Relaxed surfaces of Sn8Si4TeSe5S10 (P1)

Miller indices refer to the conventional cell with roughly a = 6.6 Å, b = 13.6 Å, c = 8.9 Å, alpha = 89.1°, beta = 110.5°, gamma = 90.2°. A slab's termination, or an adsorbate's site, needn't be the most stable one. Unless it was free, the lattice is the bulk crystal's, which may come from another functional.

A (10-1) slab (20 S, 10 Se, 8 Si, 16 Sn and 2 Te atoms), relaxed in r2SCAN with the first 28 atoms held:
56
Lattice="9.0257 0 0 0.3024 13.6477 0 0 0 24.0263" pbc="T T F"
Si 6.696 4.844 9.593
Si 6.926 11.729 9.661
Se 4.459 4.694 10.059
S 7.566 3.019 10.214
Sn 1.174 5.78 10.167
Se 4.703 11.606 10.153
Sn 1.429 12.642 10.216
S 7.762 9.86 10.251
S 2.029 1.499 10.578
S 7.563 6.495 10.578
Sn 4.929 1.953 10.675
S 2.143 8.193 10.651
Sn 5.293 8.826 10.736
S 7.846 13.339 10.655
Sn 6.795 5.278 13.29
Sn 6.982 12.224 13.38
Se 0.58 4.899 13.474
Se 0.779 11.826 13.547
S 3.939 3.199 13.707
Sn 1.486 2.232 13.808
Sn 1.669 9.131 13.795
S 3.895 6.624 13.88
S 4.087 10.092 13.872
S 4.118 13.407 13.898
Se 7.032 1.324 14.045
Te 7.307 8.176 13.97
Si 4.785 1.497 14.604
Si 4.864 8.319 14.695
Se 7 4.964 7.337
Sn 3.985 5.267 7.367
Se 7.216 11.894 7.409
Sn 4.219 12.209 7.454
S 1.413 3.284 7.592
Sn 7.951 2.391 7.686
S 1.431 6.648 7.717
Sn 8.133 9.295 7.687
S 1.623 13.445 7.739
Te 4.765 8.183 7.822
S 1.564 10.164 7.753
Se 4.48 1.334 7.914
Si 2.243 1.57 8.457
Si 2.342 8.386 8.548
Si 0.234 4.849 15.754
Si 0.459 11.721 15.822
Se 7.022 4.624 16.142
Se 7.255 11.531 16.216
S 1.124 3.005 16.337
Sn 3.696 5.809 16.347
S 1.34 9.847 16.378
Sn 3.927 12.684 16.402
S 4.597 1.475 16.709
Sn 7.665 1.841 16.719
S 1.072 6.522 16.691
S 4.708 8.169 16.788
Sn 8.019 8.67 16.812
S 1.337 13.369 16.751

A (10-1) slab (40 S, 20 Se, 16 Si, 32 Sn and 4 Te atoms), relaxed in r2SCAN with the first 28 atoms held:
112
Lattice="13.6511 0 0 -0.3998 18.047 0 0 0 26.5802" pbc="T T F"
Sn 5.228 2.348 13.29
Sn 5.028 11.371 13.29
Sn 12.176 2.314 13.38
Sn 11.976 11.338 13.38
Se 11.641 8.507 13.547
Se 4.711 8.552 13.474
Se 11.441 17.53 13.547
Se 4.511 17.576 13.474
S 3.086 5.157 13.707
S 2.886 14.18 13.707
Sn 2.064 7.587 13.808
Sn 8.965 7.558 13.795
Sn 1.865 16.611 13.808
Sn 8.766 16.581 13.795
S 9.98 5.161 13.872
S 13.295 5.203 13.898
S 6.509 5.276 13.88
S 9.78 14.184 13.872
S 13.095 14.227 13.898
S 6.309 14.299 13.88
Te 8.136 1.899 13.97
Se 1.279 2.023 14.045
Te 7.936 10.923 13.97
Se 1.08 11.046 14.045
Si 1.403 4.273 14.604
Si 1.203 13.296 14.604
Si 8.225 4.345 14.695
Si 8.025 13.368 14.695
Se 5.054 2.313 7.325
Se 11.94 2.274 7.358
Sn 5.083 5.155 7.395
Sn 12.197 5.331 7.497
Se 11.786 11.245 7.492
Se 4.858 11.389 7.459
Sn 11.349 14.049 7.538
Sn 2.358 1.116 7.587
Sn 9.34 1.182 7.573
S 6.537 16.977 7.639
Sn 9.148 10.175 7.693
Sn 2.364 10.37 7.667
Te 8.262 13.58 7.732
S 3.114 16.839 7.702
S 9.997 16.883 7.841
S -0.254 17.19 7.817
Te 8.026 4.618 7.87
S 10.099 7.743 7.908
S 3.231 7.858 7.938
S 6.664 8.115 7.86
S 13.381 7.894 7.983
Se 1.034 13.812 8.033
Se 1.337 4.789 8.061
Si 1.352 15.995 8.534
Si 8.19 16.001 8.49
Si 1.508 7.008 8.74
Si 8.284 7.019 8.688
Si 4.818 2.579 9.555
Si 11.683 2.586 9.572
Si 4.562 11.757 9.637
Si 11.482 11.462 9.736
Sn 5.234 16.703 9.814
S 2.991 1.644 10.141
Se 4.57 4.812 10.096
Se 11.493 4.797 10.096
S 9.844 1.628 10.155
Sn 5.612 8.178 10.201
S 9.636 10.56 10.245
S 2.743 10.805 10.225
Sn 12.417 17.12 10.206
Se 11.354 13.701 10.298
Sn 12.417 7.994 10.402
Se 4.344 13.891 10.405
S 6.426 1.76 10.647
S 7.879 15.989 10.595
S 13.29 1.736 10.681
Sn 8.339 3.787 10.708
Sn 1.758 4.054 10.704
Sn 8.495 13.267 10.683
Sn 1.587 13.355 10.694
S 1.248 16.249 10.672
S 7.999 7.126 10.784
S 13.089 10.61 10.801
S 6.134 10.875 10.83
S 1.273 7.132 10.879
Si 4.626 8.866 15.703
Si 11.54 8.758 15.844
Si 11.318 17.827 15.825
Si 4.452 17.899 15.751
Se 4.556 2.088 16.248
Se 11.485 1.981 16.313
Sn 5.593 5.097 16.283
Sn 12.219 14.438 16.323
Sn 5.483 14.493 16.334
Sn 12.515 5.264 16.376
S 9.641 7.978 16.427
Se 11.571 10.983 16.389
S 9.47 16.899 16.385
S 2.631 17.003 16.375
Se 4.351 10.995 16.511
S 3.048 7.774 16.609
Sn 1.792 1.402 16.729
S 1.362 4.438 16.714
S 13.187 7.837 16.731
S 1.077 13.415 16.741
S 12.974 16.942 16.75
S 6.142 17.09 16.685
Sn 8.689 1.201 16.817
S 8.031 4.43 16.795
Sn 8.233 10.226 16.823
Sn 0.717 10.719 16.774
S 7.869 13.511 16.791
S 6.304 8.161 16.867
Sn 4.332 9.095 18.485

A (021) slab (20 S, 10 Se, 8 Si, 16 Sn and 2 Te atoms), relaxed in r2SCAN with the first 20 atoms held:
56
Lattice="6.6745 0 0 0.3546 21.2575 0 0 0 24.2623" pbc="T T F"
Si 3.999 19.746 10.185
Si 0.429 9.195 10.251
Se 4.395 4.396 10.653
Se 1.319 14.97 10.743
S 5.931 7.783 11.276
S 2.921 18.316 11.287
S 0.917 2.815 11.37
S 4.554 13.501 11.445
Sn 3.534 10.203 11.634
Se 0.788 11.063 11.581
Te 3.927 0.527 11.695
Sn 0.513 20.932 11.783
Sn 1.569 5.26 12.479
Sn 5.169 15.922 12.558
Se 2.757 8.307 13.613
Se 6.394 18.917 13.713
S 6.04 5.512 13.843
S 2.925 16.212 13.85
S 4.123 11.526 14.125
S 0.66 0.906 14.156
Sn 5.709 20.485 7.597
Sn 2.203 9.839 7.659
Se 5.81 1.962 8.22
Se 2.759 12.499 8.344
S 3.205 20.384 8.323
S 6.368 9.812 8.357
S 0.662 5.139 8.827
S 4.214 15.706 8.793
Sn 5.173 6.545 9.054
Sn 2.054 17.111 9.101
Sn 3.159 2.24 9.358
Sn 6.738 12.813 9.477
S 5.986 19.095 9.714
Si 6.385 3.551 9.808
S 2.379 8.405 9.792
Si 3.315 14.164 9.878
Sn 1.961 13.089 14.52
Sn 5.095 2.379 14.607
S 2.332 4.279 14.79
Sn 6.473 8.849 14.896
S 5.85 14.899 14.877
Sn 3.425 19.374 14.947
Si 3.198 9.985 15.217
Si 6.833 20.585 15.296
Si 0.43 4.928 15.582
Si 3.95 15.628 15.611
Sn 3.626 6.59 15.829
Sn 0.415 17.166 15.927
Se 1.286 10.821 16.149
Se 4.55 0.097 16.247
S 6.075 3.502 16.7
S 4.454 9.188 16.699
S 2.862 14.21 16.679
S 1.432 19.808 16.761
Se 4.454 17.518 16.858
Te 0.91 6.982 17.013

A (-111) slab (20 S, 10 Se, 8 Si, 16 Sn and 2 Te atoms), relaxed in r2SCAN with the first 27 atoms held:
56
Lattice="9.0257 0 0 2.8949 14.9092 0 0 0 28.1167" pbc="T T F"
Sn 4.261 12.808 11.641
Sn 7.522 4.982 11.759
S 4.622 4.529 11.858
Te 9.9 12.01 12.194
Si 9.217 1.037 12.432
Sn 3.719 2.097 12.561
S 1.11 2.913 12.674
Sn 9.387 9.09 12.77
S 6.488 10.559 12.752
Si 7.457 12.439 12.795
Se 6.993 1.127 12.932
Se 3.172 8.82 13.093
S 3.921 14.486 13.741
S 6.531 7.368 14.007
Sn 4.079 6.528 14.498
Sn 10.478 13.745 14.609
S 7.328 13.133 14.793
Se 9.624 5.799 15.089
Si 2.856 9.646 15.21
Sn 6.359 10.735 15.347
S 3.722 11.556 15.427
Si 7.378 6.187 15.527
Sn 9.272 3.022 15.616
S 6.408 4.313 15.6
Se 9.644 9.702 15.697
Se 3.069 2.728 15.932
S 3.726 8.239 16.529
Se 9.518 6.447 7.62
Sn 6.742 5.821 7.833
S 3.903 4.959 8.454
Sn 1.46 4.265 9.033
Se 7.038 3.477 9.34
Si 9.216 7.354 9.721
Si 4.793 3.725 9.895
S 3.982 1.777 9.999
S 9.917 9.244 9.992
Se 6.914 7.226 10.162
Se 0.373 0.202 10.318
Sn 9.377 14.815 10.499
S 10.073 5.891 11.04
S 6.706 13.754 11.343
S 6.166 1.057 16.796
Sn 3.742 0.224 17.127
Sn 10.184 7.467 17.3
S 7.19 7.063 17.446
Si 2.815 3.554 18.049
Sn 6.328 4.681 18.181
Te 3.112 14.381 18.257
S 3.766 5.356 18.375
Se 9.609 3.76 18.507
Si 6.902 0.254 18.598
S 3.394 1.846 19.294
S 8.39 13.702 19.306
Sn 0.767 1.55 20.19
S 6.924 1.739 20.173
Sn 4.955 0.476 21.106

A (100) slab (20 S, 10 Se, 8 Si, 16 Sn and 2 Te atoms), relaxed in r2SCAN with the first 20 atoms held:
56
Lattice="8.9002 0 0 0.3198 13.6473 0 0 0 27.0931" pbc="T T F"
Sn 6.61 2.319 11.77
Sn 6.802 9.217 11.781
Sn 2.361 2.007 11.889
Sn 2.633 8.882 12.08
Si 4.408 4.889 12.284
Si 4.578 11.776 12.387
S 4.594 3.079 13.362
S 8.46 3.297 13.377
S 8.334 6.724 13.419
S 4.761 9.92 13.419
S 8.505 10.192 13.493
S 8.533 13.508 13.483
S 4.366 6.56 13.569
S 4.568 13.406 13.716
Si 8.439 1.614 14.636
Si 8.484 8.437 14.652
Sn 1.927 5.384 15.017
Sn 6.551 5.853 15.105
Sn 2.052 12.331 15.105
Sn 6.751 12.716 15.212
S 1.719 6.677 7.31
S 2 13.46 7.337
S 1.645 3.361 7.428
S 1.808 10.239 7.549
Si 1.799 1.575 8.492
Si 1.888 8.393 8.527
Sn 3.769 4.286 8.664
Sn 3.999 11.167 8.77
Sn 0.244 5.709 9.111
Sn 0.478 12.484 9.082
Se 3.873 1.593 9.551
Te 4.212 8.263 9.607
S 0.311 1.369 10.004
S 0.428 8.162 10.054
Se 6.141 4.895 10.828
Se 6.293 11.825 10.909
Se 2.365 4.77 11.117
Se 2.556 11.648 11.196
Te 1.897 8.336 15.825
Se 1.559 1.456 15.873
S 6.844 1.559 16.048
S 6.939 8.276 16.092
Se 3.833 4.766 16.969
Se 3.976 11.683 17.07
Se 0.158 5.068 17.387
Se 9.176 11.927 17.427
Sn 8.795 0.966 18.138
Sn 3.502 1.836 18.232
Sn 9.028 7.713 18.205
Sn 3.713 8.759 18.336
Si 2.195 5.004 18.5
Si 2.302 11.866 18.568
S 2.056 0.044 19.648
S 2.281 6.81 19.627
S 2.168 3.313 19.761
S 2.25 10.163 19.818
